Relaxed structures from a DFT study of interstitial H at the intrinsic stacking fault on (111) in BN (F-43m)

They can include metastable forms and reference structures, such as a clean host or a free molecule. Learned potentials proposed many of the starting structures, and made any amorphous part.

A guest at one site (B132HN132, charge +1), relaxed in r2SCAN:
265
Lattice="7.6573 -4.4209 0 0 8.8419 0 0 0 22.9619" pbc="T T T"
H 7.27 -3.691 1.521
N 6.358 2.169 1.544
N 7.63 4.219 1.458
N 5.108 4.412 1.548
N 1.281 6.622 1.546
N 3.835 -2.214 1.551
N 6.391 -2.183 1.569
N 2.543 0.001 1.55
N 5.093 -0.004 1.551
N 1.28 2.237 1.566
N 3.82 2.207 1.551
N 0.001 4.433 1.552
N 2.558 4.428 1.55
B 3.826 -0.741 2.076
B 6.367 -0.68 2.087
B 2.56 1.472 2.087
B 5.088 1.461 2.074
B 7.655 1.475 2.075
B 6.339 3.601 2.066
B 1.295 3.742 2.084
B 3.825 3.682 2.076
B 2.558 5.897 2.074
B 5.096 5.889 2.089
B 1.297 8.084 2.074
B 0.034 1.857 2.234
N 5.104 -2.939 3.635
N 1.27 -0.722 3.627
N 3.827 -0.73 3.635
N 6.378 -0.713 3.644
N 2.554 1.483 3.638
N 5.1 1.481 3.636
N 7.656 1.486 3.635
N 1.279 3.71 3.644
N 3.827 3.692 3.635
N 6.381 3.688 3.623
N 2.553 5.907 3.635
N 0.005 1.511 3.651
B 2.553 -1.464 4.163
B 5.099 -1.461 4.167
B 1.293 0.747 4.165
B 3.831 0.744 4.166
B 6.377 0.759 4.17
B 0 3.007 4.202
B 2.557 2.96 4.168
B 5.099 2.954 4.163
B 7.655 2.957 4.16
B 1.278 5.181 4.169
B 3.823 5.166 4.165
B 6.366 5.164 4.157
N 6.381 -3.674 5.708
N 2.551 -1.463 5.716
N 5.104 -1.464 5.717
N 1.275 0.748 5.714
N 3.828 0.746 5.718
N 6.38 0.751 5.721
N -0.001 2.966 5.728
N 2.552 2.958 5.718
N 5.104 2.957 5.716
N 7.656 2.959 5.714
N 1.276 5.172 5.721
N 3.827 5.167 5.716
B 3.826 -2.201 6.244
B 6.377 -2.201 6.245
B -0.001 0.008 6.241
B 2.553 0.009 6.245
B 5.104 0.011 6.247
B 1.279 2.221 6.248
B 3.829 2.219 6.245
B 6.38 2.222 6.246
B 2.552 4.432 6.246
B 5.102 4.429 6.243
B 1.275 6.644 6.246
B 7.656 0.02 6.254
N 7.656 -4.413 7.795
N 3.827 -2.203 7.797
N 6.38 -2.204 7.797
N 2.551 0.008 7.798
N 5.104 0.007 7.799
N 7.656 0.01 7.802
N 1.276 2.218 7.798
N 3.828 2.218 7.798
N 6.38 2.219 7.799
N 2.551 4.429 7.799
N 5.104 4.429 7.796
N 1.275 6.64 7.799
B 5.103 -2.941 8.323
B 7.656 -2.941 8.323
B 1.275 -0.73 8.323
B 3.827 -0.73 8.324
B 6.38 -0.73 8.324
B 2.552 1.48 8.324
B 5.104 1.481 8.324
B 7.656 1.483 8.326
B 1.276 3.692 8.325
B 3.828 3.691 8.323
B 6.38 3.691 8.323
B 2.551 5.902 8.324
N 5.104 -2.943 9.878
N 7.656 -2.943 9.878
N 1.275 -0.732 9.879
N 3.827 -0.733 9.879
N 6.38 -0.733 9.879
N 2.551 1.478 9.879
N 5.104 1.478 9.879
N 7.656 1.479 9.88
N 1.275 3.688 9.879
N 3.828 3.688 9.878
N 6.38 3.689 9.878
N 2.551 5.899 9.879
B 6.38 -3.681 10.406
B 2.551 -1.47 10.407
B 5.103 -1.471 10.407
B 7.656 -1.471 10.407
B 1.275 0.74 10.407
B 3.828 0.74 10.407
B 6.38 0.74 10.407
B 2.552 2.95 10.407
B 5.104 2.951 10.407
B 7.656 2.951 10.407
B 1.275 5.161 10.407
B 3.827 5.161 10.407
N 6.38 -3.684 11.977
N 2.551 -1.473 11.977
N 5.104 -1.474 11.977
N 7.656 -1.474 11.977
N 1.275 0.737 11.977
N 3.827 0.737 11.977
N 6.38 0.737 11.977
N 2.551 2.948 11.977
N 5.104 2.948 11.977
N 7.656 2.948 11.977
N 1.275 5.158 11.977
N 3.827 5.158 11.977
B 7.656 -2.948 12.506
B 3.827 -0.737 12.506
B 6.38 -0.738 12.506
B 2.551 1.473 12.506
B 5.104 1.473 12.506
B 7.656 1.473 12.506
B 1.275 3.683 12.506
B 3.827 3.684 12.506
B 6.38 3.684 12.506
B 2.551 5.894 12.506
B 5.104 5.894 12.506
B 1.275 8.105 12.506
N 7.656 -2.951 14.079
N 3.827 -0.74 14.079
N 6.38 -0.741 14.079
N 2.551 1.47 14.079
N 5.104 1.47 14.079
N 7.656 1.47 14.079
N 1.275 3.68 14.079
N 3.827 3.68 14.079
N 6.38 3.68 14.079
N 2.551 5.891 14.079
N 5.104 5.891 14.079
N 1.275 8.101 14.079
B 5.104 -1.478 14.6
B 7.656 -1.479 14.6
B 1.275 0.732 14.6
B 3.827 0.732 14.6
B 6.38 0.732 14.6
B 2.551 2.943 14.6
B 5.103 2.943 14.6
B 7.656 2.943 14.6
B 1.275 5.153 14.6
B 3.827 5.153 14.6
B 6.38 5.153 14.6
B 2.551 7.364 14.6
N 5.103 -1.481 16.165
N 7.656 -1.482 16.164
N 1.275 0.729 16.165
N 3.827 0.73 16.165
N 6.38 0.729 16.164
N 2.551 2.94 16.165
N 5.103 2.94 16.164
N 7.656 2.94 16.164
N 1.275 5.15 16.164
N 3.827 5.151 16.165
N 6.38 5.15 16.164
N 2.551 7.361 16.165
B 6.38 -2.219 16.68
B 2.552 -0.008 16.681
B 5.103 -0.008 16.681
B 7.656 -0.009 16.679
B 1.275 2.202 16.68
B 3.827 2.202 16.681
B 6.379 2.202 16.68
B 2.551 4.413 16.681
B 5.103 4.413 16.681
B 7.656 4.413 16.68
B 1.275 6.623 16.68
B 3.827 6.623 16.681
N 6.379 -2.222 18.249
N 2.552 -0.011 18.25
N 5.104 -0.011 18.25
N 7.656 -0.013 18.246
N 1.275 2.199 18.249
N 6.379 2.199 18.248
N 2.551 4.41 18.25
N 5.102 4.41 18.249
N 7.656 4.41 18.249
N 1.275 6.62 18.248
N 3.827 2.2 18.25
N 3.827 6.621 18.25
B 7.656 -2.959 18.761
B 3.828 -0.748 18.764
B 6.379 -0.749 18.761
B 2.551 1.462 18.763
B 5.103 1.462 18.763
B 7.656 1.458 18.758
B 1.275 3.672 18.762
B 3.826 3.673 18.764
B 6.378 3.672 18.761
B 2.551 5.883 18.763
B 5.103 5.883 18.763
B 1.276 8.093 18.761
N 7.656 -2.961 20.335
N 3.829 -0.75 20.338
N 6.38 -0.752 20.334
N 2.551 1.46 20.337
N 5.103 1.46 20.336
N 7.656 1.452 20.324
N 1.275 3.67 20.335
N 3.826 3.67 20.338
N 6.378 3.669 20.332
N 2.551 5.881 20.336
N 5.104 5.881 20.336
N 1.276 8.09 20.332
B 5.105 -1.488 20.848
B 1.276 0.722 20.844
B 6.378 0.72 20.844
B -0.001 2.935 20.843
B 2.55 2.933 20.85
B 5.101 2.933 20.848
B 7.656 2.918 20.828
B 1.276 5.142 20.845
B 3.827 5.144 20.85
B 6.378 5.144 20.842
B 2.553 7.354 20.849
B 3.827 0.723 20.851
N 5.109 -1.49 22.428
N 1.269 0.716 22.426
N 3.826 0.723 22.425
N 6.377 0.717 22.419
N 0 2.937 22.424
N 2.545 2.931 22.429
N 5.1 2.932 22.423
N 7.655 2.9 22.384
N 1.277 5.142 22.421
N 3.828 5.144 22.424
N 6.384 5.138 22.424
N 2.554 7.355 22.424
B 6.39 -2.215 22.925
B 2.552 -0.013 22.94
B 5.101 -0.013 22.938
B 1.265 2.201 22.931
B 3.823 2.197 22.942
B 6.37 2.182 22.927
B -0.001 4.416 22.936
B 2.552 4.41 22.938
B 5.1 4.405 22.937
B 1.282 6.61 22.93
B 3.83 6.618 22.941
B 0 8.764 22.863

A guest at one site (B132HN132, charge +1), relaxed in r2SCAN:
265
Lattice="7.6573 -4.4209 0 0 8.8419 0 0 0 22.9619" pbc="T T T"
N 6.359 2.164 1.548
N 1.3 6.585 1.548
N 0.001 8.623 1.508
N 6.382 -2.184 1.555
N 2.545 -0.015 1.551
N 5.093 -0.005 1.551
N 1.276 2.237 1.555
N 3.818 2.199 1.553
N 0.001 4.427 1.553
N 2.566 4.416 1.551
N 5.113 4.406 1.551
N 3.84 6.62 1.553
B 3.83 -0.748 2.076
B 6.362 -0.686 2.082
B 2.555 1.461 2.085
B 5.088 1.455 2.075
B 6.338 3.593 2.066
B 1.297 3.735 2.082
B 3.829 3.672 2.076
B 0.001 5.882 2.076
B 2.571 5.876 2.075
B 5.103 5.882 2.085
B 1.32 8.014 2.066
H 0.001 0.479 2.228
B 0.001 1.872 2.17
N 5.106 -2.946 3.636
N 3.829 -0.737 3.637
N 6.378 -0.718 3.642
N 0.001 1.513 3.634
N 2.553 1.475 3.636
N 5.1 1.475 3.638
N 1.281 3.703 3.642
N 3.829 3.684 3.637
N 6.382 3.681 3.627
N 0.001 5.899 3.637
N 2.558 5.896 3.638
N 1.277 8.102 3.627
B 2.559 -1.474 4.166
B 5.101 -1.467 4.167
B 1.296 0.74 4.16
B 3.832 0.737 4.166
B 6.377 0.752 4.17
B 5.1 2.947 4.166
B 0.001 3.004 4.194
B 2.558 2.954 4.167
B 1.281 5.173 4.17
B 3.826 5.158 4.166
B 6.362 5.161 4.16
B 0.001 7.366 4.164
N 6.383 -3.679 5.709
N 2.553 -1.47 5.718
N 5.105 -1.47 5.718
N 1.275 0.742 5.709
N 3.829 0.74 5.719
N 6.381 0.745 5.722
N 0.001 2.959 5.724
N 2.553 2.951 5.718
N 5.105 2.951 5.718
N 1.277 5.166 5.722
N 3.83 5.161 5.719
N 0.001 7.373 5.716
B 3.829 -2.207 6.247
B 6.379 -2.205 6.246
B 0.001 0.002 6.241
B 2.555 0.003 6.245
B 5.105 0.005 6.248
B 1.28 2.216 6.246
B 3.83 2.213 6.247
B 6.381 2.216 6.248
B 2.553 4.426 6.248
B 5.104 4.423 6.245
B 1.277 6.637 6.248
B 0.001 4.435 6.253
N 3.829 -2.208 7.8
N 6.382 -2.208 7.798
N 0.001 0.004 7.796
N 2.552 0.003 7.798
N 5.105 0.003 7.8
N 1.277 2.213 7.798
N 3.829 2.213 7.8
N 6.382 2.215 7.801
N 0.001 4.426 7.802
N 2.553 4.424 7.8
N 5.106 4.424 7.798
N 1.277 6.636 7.801
B 5.105 -2.945 8.325
B 1.277 -0.734 8.325
B 3.829 -0.734 8.325
B 6.381 -0.734 8.326
B 0.001 1.476 8.324
B 2.553 1.476 8.325
B 5.105 1.477 8.326
B 1.277 3.687 8.326
B 3.83 3.687 8.325
B 6.382 3.687 8.325
B 0.001 5.899 8.328
B 2.553 5.898 8.326
N 5.106 -2.946 9.88
N 1.276 -0.735 9.88
N 3.829 -0.735 9.881
N 6.381 -0.736 9.881
N 0.001 1.475 9.88
N 2.553 1.475 9.88
N 5.105 1.475 9.881
N 1.277 3.685 9.881
N 3.83 3.686 9.881
N 6.382 3.686 9.88
N 0.001 5.896 9.882
N 2.553 5.896 9.881
B 6.382 -3.683 10.409
B 2.553 -1.473 10.409
B 5.105 -1.473 10.409
B 1.277 0.738 10.409
B 3.829 0.738 10.409
B 6.382 0.738 10.41
B 0.001 2.948 10.409
B 2.553 2.948 10.409
B 5.106 2.948 10.409
B 1.277 5.159 10.41
B 3.829 5.159 10.409
B 0.001 7.37 10.409
N 6.382 -3.685 11.98
N 2.553 -1.474 11.98
N 5.105 -1.474 11.98
N 1.277 0.736 11.98
N 3.829 0.736 11.98
N 6.382 0.736 11.98
N 0.001 2.947 11.98
N 2.553 2.947 11.98
N 5.106 2.947 11.98
N 1.277 5.157 11.98
N 3.829 5.157 11.98
N 0.001 7.368 11.98
B 5.105 -2.948 12.509
B 1.277 -0.738 12.509
B 3.829 -0.738 12.509
B 6.382 -0.738 12.509
B 0.001 1.472 12.509
B 2.553 1.473 12.509
B 5.105 1.473 12.509
B 1.277 3.683 12.509
B 3.829 3.683 12.509
B 6.382 3.683 12.509
B 0.001 5.894 12.509
B 2.553 5.893 12.509
N 3.829 -0.74 14.082
N 6.382 -0.74 14.082
N 0.001 1.471 14.082
N 2.553 1.471 14.082
N 5.105 1.471 14.082
N 1.277 3.681 14.082
N 3.829 3.681 14.082
N 6.382 3.681 14.082
N 0.001 5.892 14.082
N 2.553 5.892 14.082
N 5.105 5.892 14.082
N 1.277 8.102 14.082
B 5.105 -1.477 14.604
B 1.277 0.734 14.604
B 3.829 0.734 14.604
B 6.382 0.734 14.604
B 0.001 2.944 14.604
B 2.553 2.944 14.604
B 5.105 2.944 14.604
B 1.277 5.155 14.604
B 3.829 5.155 14.604
B 6.382 5.154 14.604
B 0.001 7.365 14.604
B 2.553 7.365 14.604
N 5.105 -1.478 16.168
N 1.277 0.732 16.169
N 3.829 0.732 16.169
N 6.382 0.732 16.168
N 0.001 2.942 16.168
N 2.553 2.943 16.168
N 5.105 2.943 16.169
N 1.277 5.153 16.168
N 3.829 5.153 16.169
N 6.382 5.153 16.169
N 0.001 7.364 16.169
N 2.553 7.364 16.169
B 6.382 -2.216 16.685
B 2.553 -0.005 16.685
B 5.105 -0.005 16.685
B 1.277 2.205 16.685
B 3.829 2.205 16.685
B 6.381 2.205 16.685
B 0.001 4.416 16.684
B 2.553 4.416 16.685
B 5.105 4.416 16.685
B 1.277 6.626 16.685
B 3.829 6.626 16.685
B 0.001 8.837 16.685
N 6.382 -2.217 18.253
N 2.553 -0.007 18.254
N 5.105 -0.007 18.253
N 1.277 2.204 18.253
N 3.829 2.204 18.254
N 6.381 2.204 18.254
N 0.001 4.414 18.252
N 2.553 4.414 18.253
N 5.105 4.414 18.254
N 1.277 6.625 18.254
N 3.83 6.625 18.254
N 0.001 8.835 18.254
B 3.829 -0.744 18.768
B 6.381 -0.744 18.766
B 0.001 1.466 18.767
B 2.553 1.466 18.768
B 5.105 1.467 18.768
B 1.277 3.677 18.766
B 3.829 3.677 18.768
B 6.381 3.677 18.768
B 0.001 5.887 18.766
B 2.553 5.888 18.768
B 5.106 5.887 18.768
B 1.277 8.098 18.768
N 3.83 -0.745 20.341
N 6.381 -0.745 20.337
N 0.001 1.466 20.341
N 2.552 1.465 20.341
N 5.105 1.465 20.34
N 1.277 3.675 20.337
N 3.829 3.675 20.341
N 6.381 3.676 20.342
N 0.001 5.884 20.337
N 2.554 5.886 20.34
N 5.107 5.886 20.341
N 1.277 8.097 20.342
B 6.381 0.727 20.849
B 0.001 2.941 20.846
B 1.278 5.148 20.849
B 0.001 7.355 20.848
B 5.106 -1.482 20.851
B 1.276 0.729 20.851
B 3.829 0.728 20.853
B 2.553 2.939 20.851
B 5.104 2.938 20.853
B 3.83 5.149 20.853
B 6.382 5.15 20.851
B 2.555 7.359 20.853
N 5.108 -1.483 22.428
N 1.273 0.73 22.436
N 3.827 0.726 22.427
N 6.38 0.725 22.422
N 0.001 2.943 22.423
N 2.55 2.938 22.428
N 5.103 2.936 22.427
N 1.279 5.146 22.422
N 3.832 5.147 22.427
N 6.385 5.151 22.436
N 0.001 7.35 22.421
N 2.555 7.357 22.427
B 6.387 -2.209 22.928
B 2.554 -0.012 22.943
B 5.102 -0.009 22.939
B 1.271 2.211 22.928
B 3.825 2.199 22.943
B 6.373 2.19 22.936
B 0.001 4.419 22.936
B 2.556 4.412 22.939
B 5.104 4.409 22.943
B 1.285 6.611 22.936
B 3.833 6.62 22.943
B 0.001 8.823 22.913

A guest at one site (B132HN132, charge +1), relaxed in r2SCAN:
265
Lattice="7.6573 -4.4209 0 0 8.8419 0 0 0 22.9619" pbc="T T T"
N 6.38 -2.219 1.543
N 2.553 -0.008 1.543
N 5.105 -0.008 1.544
N 1.276 2.202 1.543
N 3.828 2.203 1.544
N 6.38 2.202 1.542
N 0 4.411 1.54
N 2.552 4.413 1.544
N 5.104 4.413 1.544
N 1.276 6.623 1.542
N 3.829 6.624 1.544
N 0 8.834 1.543
B 3.829 -0.745 2.058
B 6.38 -0.746 2.056
B -0.001 1.465 2.056
B 2.552 1.465 2.057
B 5.104 1.466 2.058
B 1.276 3.675 2.055
B 3.827 3.676 2.058
B 6.379 3.675 2.055
B 0 5.882 2.052
B 2.552 5.886 2.057
B 5.104 5.886 2.058
B 1.277 8.096 2.055
N 3.83 -0.747 3.632
N 6.38 -0.748 3.629
N -0.001 1.463 3.629
N 2.552 1.463 3.63
N 5.104 1.463 3.63
N 1.276 3.672 3.628
N 3.827 3.674 3.632
N 6.38 3.672 3.626
N 0 5.876 3.618
N 2.553 5.884 3.63
N 5.105 5.884 3.631
N 1.277 8.093 3.626
B 5.106 -1.485 4.144
B 7.656 -1.483 4.137
B 1.277 0.726 4.136
B 3.829 0.726 4.144
B 6.38 0.724 4.139
B 2.551 2.936 4.142
B 5.103 2.937 4.143
B 1.277 5.144 4.138
B 3.828 5.147 4.145
B 6.38 5.146 4.138
B 0 7.342 4.122
B 2.554 7.357 4.142
N 5.11 -1.487 5.723
N 7.656 -1.481 5.718
N 1.271 0.72 5.718
N 3.827 0.726 5.718
N 6.378 0.724 5.715
N 2.546 2.934 5.722
N 5.102 2.937 5.718
N 1.279 5.141 5.713
N 3.83 5.147 5.719
N 6.386 5.14 5.72
N 0 7.325 5.678
N 2.555 7.356 5.717
B 6.39 -2.216 6.225
B 2.556 -0.013 6.231
B 5.104 -0.008 6.232
B 7.656 -0.001 6.23
B 1.265 2.209 6.219
B 3.825 2.2 6.235
B 6.374 2.192 6.224
B 7.655 4.347 6.157
B 2.554 4.411 6.232
B 5.103 4.411 6.234
B 1.286 6.606 6.221
B 3.832 6.621 6.236
N 0.026 8.642 7.714
N 3.836 -2.211 7.807
N 6.375 -2.18 7.822
N 2.547 -0.006 7.804
N 5.097 0.01 7.806
N 7.655 0.015 7.808
H 0.385 0.733 7.778
N 1.264 2.241 7.824
N 3.82 2.21 7.807
N 6.375 2.204 7.802
N 2.562 4.42 7.807
N 5.112 4.425 7.806
N 1.298 6.592 7.8
B 3.83 -0.736 8.331
B 6.361 -0.676 8.34
B 2.559 1.472 8.345
B 5.097 1.479 8.329
B 1.289 3.744 8.343
B 3.83 3.684 8.332
B 6.358 3.666 8.33
B 0 5.899 8.33
B 2.567 5.885 8.33
B 5.096 5.896 8.342
B 1.317 8.025 8.321
B 7.622 -2.56 8.489
N 5.102 -2.935 9.893
N 7.65 -2.907 9.906
N 1.274 -0.73 9.878
N 3.829 -0.726 9.89
N 6.376 -0.708 9.899
N 2.551 1.485 9.891
N 5.102 1.489 9.89
N 1.278 3.711 9.899
N 3.828 3.694 9.891
N 6.385 3.702 9.883
N -0.001 5.91 9.891
N 2.556 5.905 9.891
B 6.363 -3.671 10.425
B 2.556 -1.464 10.423
B 5.099 -1.457 10.428
B 1.289 0.746 10.417
B 3.832 0.748 10.425
B 6.377 0.763 10.429
B 2.556 2.963 10.427
B 5.102 2.96 10.422
B 1.279 5.183 10.43
B 3.825 5.168 10.426
B 0 7.38 10.42
B 7.655 -1.411 10.462
N 6.38 -3.67 11.985
N 2.552 -1.461 11.987
N 5.104 -1.46 11.99
N 7.656 -1.452 11.999
N 1.274 0.749 11.98
N 3.828 0.749 11.988
N 6.379 0.753 11.992
N 2.552 2.96 11.989
N 5.105 2.961 11.987
N 7.656 2.961 11.986
N 1.276 5.174 11.992
N 3.828 5.17 11.99
B 5.102 -2.935 12.525
B 7.656 -2.936 12.523
B 1.275 -0.726 12.521
B 3.827 -0.724 12.525
B 6.375 -0.719 12.531
B 2.553 1.486 12.523
B 5.103 1.488 12.525
B 7.656 1.488 12.526
B 1.28 3.702 12.531
B 3.829 3.697 12.525
B 6.381 3.695 12.523
B 2.552 5.908 12.526
N 5.104 -2.937 14.088
N 1.275 -0.727 14.086
N 3.828 -0.727 14.089
N 6.379 -0.726 14.091
N -0.001 1.484 14.086
N 2.551 1.483 14.087
N 5.103 1.484 14.089
N 7.656 1.484 14.09
N 1.277 3.695 14.091
N 3.828 3.694 14.089
N 6.38 3.694 14.087
N 2.552 5.905 14.09
B 6.38 -3.675 14.617
B 2.552 -1.464 14.617
B 5.103 -1.464 14.619
B 1.276 0.746 14.616
B 3.828 0.746 14.617
B 6.38 0.748 14.619
B -0.001 2.957 14.618
B 2.552 2.956 14.618
B 5.104 2.957 14.618
B 1.276 5.168 14.619
B 3.828 5.167 14.618
B -0.001 7.378 14.617
N 6.381 -3.677 16.171
N 2.551 -1.467 16.172
N 5.104 -1.467 16.172
N 1.275 0.743 16.171
N 3.828 0.743 16.172
N 6.38 0.744 16.173
N -0.001 2.954 16.172
N 2.552 2.954 16.172
N 5.104 2.954 16.172
N 1.276 5.165 16.173
N 3.828 5.164 16.172
N -0.001 7.375 16.172
B 3.828 -2.205 16.696
B 6.38 -2.205 16.696
B -0.001 0.006 16.695
B 2.552 0.006 16.695
B 5.104 0.006 16.696
B 1.276 2.216 16.695
B 3.828 2.216 16.696
B 6.38 2.217 16.696
B -0.001 4.427 16.696
B 2.552 4.427 16.696
B 5.104 4.427 16.696
B 1.275 6.637 16.696
N 3.828 -2.207 18.254
N 6.38 -2.208 18.254
N -0.001 0.003 18.254
N 2.552 0.003 18.254
N 5.104 0.003 18.254
N 1.276 2.213 18.254
N 3.828 2.213 18.254
N 6.38 2.214 18.254
N -0.001 4.424 18.254
N 2.552 4.424 18.254
N 5.104 4.424 18.254
N 1.275 6.635 18.254
B 5.104 -2.945 18.775
B 1.276 -0.735 18.775
B 3.828 -0.735 18.775
B 6.38 -0.735 18.775
B -0.001 1.476 18.775
B 2.552 1.476 18.775
B 5.104 1.476 18.775
B 1.276 3.686 18.775
B 3.828 3.686 18.775
B 6.38 3.686 18.775
B -0.001 5.897 18.775
B 2.552 5.897 18.775
N 3.828 -0.737 20.337
N 6.38 -0.738 20.337
N -0.001 1.473 20.337
N 2.552 1.473 20.337
N 5.104 1.473 20.337
N 1.276 3.683 20.337
N 3.828 3.684 20.337
N 6.38 3.683 20.337
N -0.001 5.894 20.337
N 2.552 5.894 20.337
N 5.104 5.894 20.337
N 1.276 8.104 20.337
B 5.104 -1.475 20.855
B 1.276 0.735 20.855
B 3.828 0.735 20.855
B 6.38 0.735 20.855
B -0.001 2.945 20.855
B 2.552 2.946 20.855
B 5.104 2.946 20.855
B 1.276 5.156 20.855
B 3.828 5.156 20.855
B 6.38 5.156 20.855
B -0.001 7.367 20.855
B 2.552 7.367 20.855
N 5.104 -1.478 22.421
N 1.276 0.732 22.421
N 3.828 0.733 22.421
N 6.38 0.732 22.42
N -0.001 2.942 22.42
N 2.552 2.943 22.421
N 5.104 2.943 22.421
N 1.276 5.153 22.42
N 3.828 5.154 22.421
N 6.38 5.153 22.421
N -0.001 7.364 22.42
N 2.552 7.364 22.421
B 6.38 -2.216 22.936
B 2.552 -0.005 22.937
B 5.104 -0.005 22.937
B 1.276 2.205 22.936
B 3.828 2.206 22.937
B 6.38 2.205 22.936
B -0.001 4.415 22.935
B 2.552 4.416 22.937
B 5.104 4.416 22.937
B 1.276 6.626 22.936
B 3.828 6.627 22.937
B -0.001 8.837 22.936
